Relaxed structures from a DFT study of SiHBr3 adsorbed on Mo(110)

They can include metastable forms and reference structures, such as a clean host or a free molecule. Learned potentials proposed many of the starting structures, and made any amorphous part.

A slab (Br3HMo64Si), relaxed in rev-vdW-DF2 with the first 32 atoms held:
69
Lattice="10.9074 0 0 -3.6358 10.2836 0 0 0 25" pbc="T T F"
Mo 0 0 6
Mo 2.727 0 6
Mo 5.454 0 6
Mo 8.181 0 6
Mo -0.909 2.571 6
Mo 1.818 2.571 6
Mo 4.545 2.571 6
Mo 7.272 2.571 6
Mo -1.818 5.142 6
Mo 0.909 5.142 6
Mo 3.636 5.142 6
Mo 6.363 5.142 6
Mo -2.727 7.713 6
Mo 0 7.713 6
Mo 2.727 7.713 6
Mo 5.454 7.713 6
Mo 0.909 1.285 8.226
Mo 3.636 1.285 8.226
Mo 6.363 1.285 8.226
Mo 9.089 1.285 8.226
Mo 0 3.856 8.226
Mo 2.727 3.856 8.226
Mo 5.454 3.856 8.226
Mo 8.181 3.856 8.226
Mo -0.909 6.427 8.226
Mo 1.818 6.427 8.226
Mo 4.545 6.427 8.226
Mo 7.272 6.427 8.226
Mo -1.818 8.998 8.226
Mo 0.909 8.998 8.226
Mo 3.636 8.998 8.226
Mo 6.363 8.998 8.226
Mo 0.003 0.002 10.468
Mo 5.453 0.001 10.46
Mo 8.181 0 10.471
Mo 1.81 2.577 10.47
Mo 4.539 2.575 10.46
Mo 7.27 2.572 10.46
Mo 9.996 2.57 10.461
Mo -1.807 5.137 10.466
Mo 0.92 5.134 10.469
Mo 3.628 5.147 10.47
Mo 6.365 5.144 10.454
Mo -2.726 7.712 10.457
Mo 0.008 7.705 10.466
Mo 2.727 7.715 10.461
Mo 5.453 7.709 10.468
Mo -0.91 10.281 10.454
Mo 0.901 1.258 12.584
Mo 3.646 1.26 12.587
Mo 6.359 1.288 12.611
Mo 9.076 1.269 12.601
Mo 8.16 3.847 12.59
Mo 2.734 3.852 12.635
Mo 5.481 3.855 12.587
Mo -0.935 6.446 12.572
Mo 4.568 6.444 12.584
Mo 7.274 6.426 12.602
Mo -1.816 8.997 12.602
Mo 0.91 9.021 12.59
Mo 3.647 9.016 12.601
Mo 6.37 8.993 12.611
Mo -0.012 3.835 12.659
Mo 1.835 6.446 12.66
Br 3.288 3.461 15.334
Br -0.371 3.786 15.395
Br 1.76 6.8 15.396
Si 1.558 4.683 16.223
H 1.535 4.699 17.719

A slab (Br3HMo64Si), relaxed in rev-vdW-DF2 with the first 32 atoms held:
69
Lattice="10.9074 0 0 -3.6358 10.2836 0 0 0 25" pbc="T T F"
Mo 0 0 6
Mo 2.727 0 6
Mo 5.454 0 6
Mo 8.181 0 6
Mo -0.909 2.571 6
Mo 1.818 2.571 6
Mo 4.545 2.571 6
Mo 7.272 2.571 6
Mo -1.818 5.142 6
Mo 0.909 5.142 6
Mo 3.636 5.142 6
Mo 6.363 5.142 6
Mo -2.727 7.713 6
Mo 0 7.713 6
Mo 2.727 7.713 6
Mo 5.454 7.713 6
Mo 0.909 1.285 8.226
Mo 3.636 1.285 8.226
Mo 6.363 1.285 8.226
Mo 9.089 1.285 8.226
Mo 0 3.856 8.226
Mo 2.727 3.856 8.226
Mo 5.454 3.856 8.226
Mo 8.181 3.856 8.226
Mo -0.909 6.427 8.226
Mo 1.818 6.427 8.226
Mo 4.545 6.427 8.226
Mo 7.272 6.427 8.226
Mo -1.818 8.998 8.226
Mo 0.909 8.998 8.226
Mo 3.636 8.998 8.226
Mo 6.363 8.998 8.226
Mo 2.72 0.006 10.47
Mo 5.447 0.005 10.46
Mo 8.179 0.001 10.46
Mo 10.905 -0.001 10.461
Mo -0.898 2.566 10.466
Mo 1.829 2.563 10.469
Mo 4.537 2.576 10.47
Mo 7.274 2.573 10.454
Mo -1.817 5.141 10.457
Mo 0.917 5.134 10.466
Mo 3.636 5.144 10.461
Mo 6.362 5.138 10.468
Mo -2.724 7.715 10.468
Mo -0.001 7.71 10.454
Mo 2.726 7.714 10.46
Mo 5.454 7.713 10.471
Mo 3.645 1.28 12.636
Mo 6.39 1.285 12.587
Mo 9.068 1.277 12.59
Mo -0.026 3.875 12.572
Mo 5.477 3.873 12.584
Mo 8.183 3.854 12.602
Mo -0.907 6.426 12.602
Mo 4.556 6.445 12.601
Mo 7.278 6.423 12.611
Mo 1.819 6.45 12.59
Mo -1.826 8.971 12.585
Mo 0.919 8.972 12.587
Mo 3.632 9.001 12.61
Mo 6.35 8.982 12.601
Mo 0.896 1.264 12.659
Mo 2.743 3.875 12.659
Br 4.189 0.9 15.339
Br 0.535 1.22 15.394
Br 2.665 4.235 15.393
Si 2.459 2.121 16.226
H 2.438 2.136 17.723

A slab (Br3HMo64Si), relaxed in rev-vdW-DF2 with the first 32 atoms held:
69
Lattice="10.9074 0 0 -3.6358 10.2836 0 0 0 25" pbc="T T F"
Mo 0 0 6
Mo 2.727 0 6
Mo 5.454 0 6
Mo 8.181 0 6
Mo -0.909 2.571 6
Mo 1.818 2.571 6
Mo 4.545 2.571 6
Mo 7.272 2.571 6
Mo -1.818 5.142 6
Mo 0.909 5.142 6
Mo 3.636 5.142 6
Mo 6.363 5.142 6
Mo -2.727 7.713 6
Mo 0 7.713 6
Mo 2.727 7.713 6
Mo 5.454 7.713 6
Mo 0.909 1.285 8.226
Mo 3.636 1.285 8.226
Mo 6.363 1.285 8.226
Mo 9.089 1.285 8.226
Mo 0 3.856 8.226
Mo 2.727 3.856 8.226
Mo 5.454 3.856 8.226
Mo 8.181 3.856 8.226
Mo -0.909 6.427 8.226
Mo 1.818 6.427 8.226
Mo 4.545 6.427 8.226
Mo 7.272 6.427 8.226
Mo -1.818 8.998 8.226
Mo 0.909 8.998 8.226
Mo 3.636 8.998 8.226
Mo 6.363 8.998 8.226
Mo 2.725 0.013 10.443
Mo 4.538 2.526 10.427
Mo 6.351 5.145 10.44
Mo -2.703 7.726 10.447
Mo 1.806 10.274 10.448
Mo 0.003 0.005 10.456
Mo 8.168 0.006 10.474
Mo 1.814 2.573 10.461
Mo 7.272 2.574 10.486
Mo 9.985 2.586 10.48
Mo 0.904 5.147 10.458
Mo 3.63 5.129 10.455
Mo 9.077 5.166 10.476
Mo 0.001 7.713 10.476
Mo 2.737 7.706 10.468
Mo 5.477 7.715 10.463
Mo 9.172 1.248 12.636
Mo 0.919 1.27 12.612
Mo 3.656 1.293 12.587
Mo 5.383 3.827 12.558
Mo -0.006 3.862 12.595
Mo 2.704 3.873 12.599
Mo 1.805 6.436 12.629
Mo -1.867 9.032 12.6
Mo 0.921 9.006 12.58
Mo 3.621 9.011 12.609
Mo 6.291 9.048 12.602
Mo 6.33 1.318 12.666
Mo 8.117 3.882 12.691
Mo -0.806 6.372 12.658
Mo 7.322 6.438 12.674
Mo 4.494 6.486 12.7
Si 5.885 5.33 14.44
H 4.515 6.439 14.531
Br 7.887 2.058 14.742
Br -2.095 7.425 14.7
Br 6.173 5.232 16.665

A slab (Br3HMo64Si), relaxed in rev-vdW-DF2 with the first 32 atoms held:
69
Lattice="10.9074 0 0 -3.6358 10.2836 0 0 0 25" pbc="T T F"
Mo 0 0 6
Mo 2.727 0 6
Mo 5.454 0 6
Mo 8.181 0 6
Mo -0.909 2.571 6
Mo 1.818 2.571 6
Mo 4.545 2.571 6
Mo 7.272 2.571 6
Mo -1.818 5.142 6
Mo 0.909 5.142 6
Mo 3.636 5.142 6
Mo 6.363 5.142 6
Mo -2.727 7.713 6
Mo 0 7.713 6
Mo 2.727 7.713 6
Mo 5.454 7.713 6
Mo 0.909 1.285 8.226
Mo 3.636 1.285 8.226
Mo 6.363 1.285 8.226
Mo 9.089 1.285 8.226
Mo 0 3.856 8.226
Mo 2.727 3.856 8.226
Mo 5.454 3.856 8.226
Mo 8.181 3.856 8.226
Mo -0.909 6.427 8.226
Mo 1.818 6.427 8.226
Mo 4.545 6.427 8.226
Mo 7.272 6.427 8.226
Mo -1.818 8.998 8.226
Mo 0.909 8.998 8.226
Mo 3.636 8.998 8.226
Mo 6.363 8.998 8.226
Mo -0.001 0.001 10.46
Mo 2.727 0 10.471
Mo 5.457 0.002 10.468
Mo 1.816 2.572 10.46
Mo 4.542 2.57 10.461
Mo 7.264 2.577 10.469
Mo 9.992 2.575 10.46
Mo 0.911 5.144 10.454
Mo 3.646 5.137 10.466
Mo 6.373 5.134 10.469
Mo 9.082 5.147 10.47
Mo -2.727 7.715 10.461
Mo -0.001 7.71 10.468
Mo 2.728 7.712 10.457
Mo 5.462 7.705 10.466
Mo 4.544 10.281 10.454
Mo 0.905 1.288 12.611
Mo 3.623 1.269 12.601
Mo 6.355 1.258 12.584
Mo 9.1 1.26 12.587
Mo 2.706 3.847 12.59
Mo 0.028 3.856 12.587
Mo 8.187 3.852 12.634
Mo -0.885 6.444 12.584
Mo 1.82 6.426 12.602
Mo 4.519 6.446 12.572
Mo -1.807 9.016 12.601
Mo 0.915 8.993 12.611
Mo 3.638 8.996 12.602
Mo 6.364 9.021 12.59
Mo 5.441 3.835 12.66
Mo 7.288 6.446 12.66
Br 8.738 3.459 15.335
Br 5.081 3.786 15.394
Br 7.216 6.8 15.394
Si 7.009 4.684 16.223
H 6.992 4.697 17.72
